Relaxed surfaces of Ga2ZnS4 (Imma)

Miller indices refer to the conventional cell with roughly a = 7.2 Å, b = 7.2 Å, c = 10.2 Å. A slab's termination, or an adsorbate's site, needn't be the most stable one. Unless it was free, the lattice is the bulk crystal's, which may come from another functional.

A (011) slab (8 Ga, 16 S and 4 Zn atoms), relaxed in r2SCAN with the first 11 atoms held:
28
Lattice="7.1698 0 0 3.5338 6.2385 0 0 0 24.8143" pbc="T T F"
S 7.145 1.949 11.283
S 3.601 2.099 11.26
S 8.998 5.245 11.297
S 5.218 5.256 11.283
Ga 7.07 4.121 12.009
Zn 0.018 0.01 12.805
Ga 3.669 2.139 13.602
S 1.741 1.015 14.313
S 5.521 1.003 14.327
S 3.594 4.31 14.327
S 7.138 4.16 14.35
Zn 3.632 2.117 7.229
S 3.598 0.145 8.361
S 1.899 3.059 8.361
S 5.313 3.097 8.403
S 10.632 6.197 8.599
Ga 7.225 4.211 8.895
Zn 1.726 1.006 9.839
Ga 5.419 1.019 9.913
Ga 3.557 4.212 9.913
Ga 7.183 2.061 15.872
Ga 5.333 5.234 15.872
Zn 8.942 5.211 15.892
Ga 3.535 2.06 17.028
S 0.053 0.031 17.063
S 5.453 3.178 17.192
S 8.818 3.174 17.247
S 7.108 6.108 17.247

A (001) slab (12 Ga, 24 S and 6 Zn atoms), relaxed in r2SCAN:
42
Lattice="7.1409 0 0 0 7.2207 0 0 0 29.1901" pbc="T T F"
S 3.691 0.096 6.67
S 7.02 0.096 6.67
Ga 1.785 0.094 7.718
Ga 5.356 0.092 8.15
S 1.785 1.9 9.37
S 1.785 5.481 9.361
S 5.356 2.05 9.557
S 5.356 5.355 9.56
Zn 0.045 3.703 9.671
Zn 3.526 3.703 9.671
Ga 1.785 0.08 10.803
Ga 5.356 1.891 11.977
S 3.632 3.694 12.05
S 7.079 3.694 12.05
Ga 5.356 5.497 11.983
S 3.682 0.084 12.108
S 7.029 0.084 12.108
Ga 1.785 3.695 13.492
S 5.356 1.789 14.455
S 5.356 5.602 14.456
Zn 0 0.088 14.595
Zn 3.57 0.088 14.595
S 1.785 1.789 14.735
S 1.785 5.602 14.734
Ga 5.356 3.695 15.698
S 0.112 0.084 17.082
S 3.459 0.084 17.082
S 0.061 3.694 17.14
S 3.509 3.694 17.14
Ga 1.785 1.891 17.213
Ga 1.785 5.497 17.207
Ga 5.356 0.08 18.387
Zn 3.615 3.703 19.519
Zn 7.096 3.703 19.519
S 1.785 2.05 19.633
S 1.785 5.355 19.63
S 5.356 1.9 19.82
S 5.356 5.481 19.829
Ga 1.785 0.092 21.04
Ga 5.356 0.094 21.472
S 0.121 0.096 22.52
S 3.45 0.096 22.52
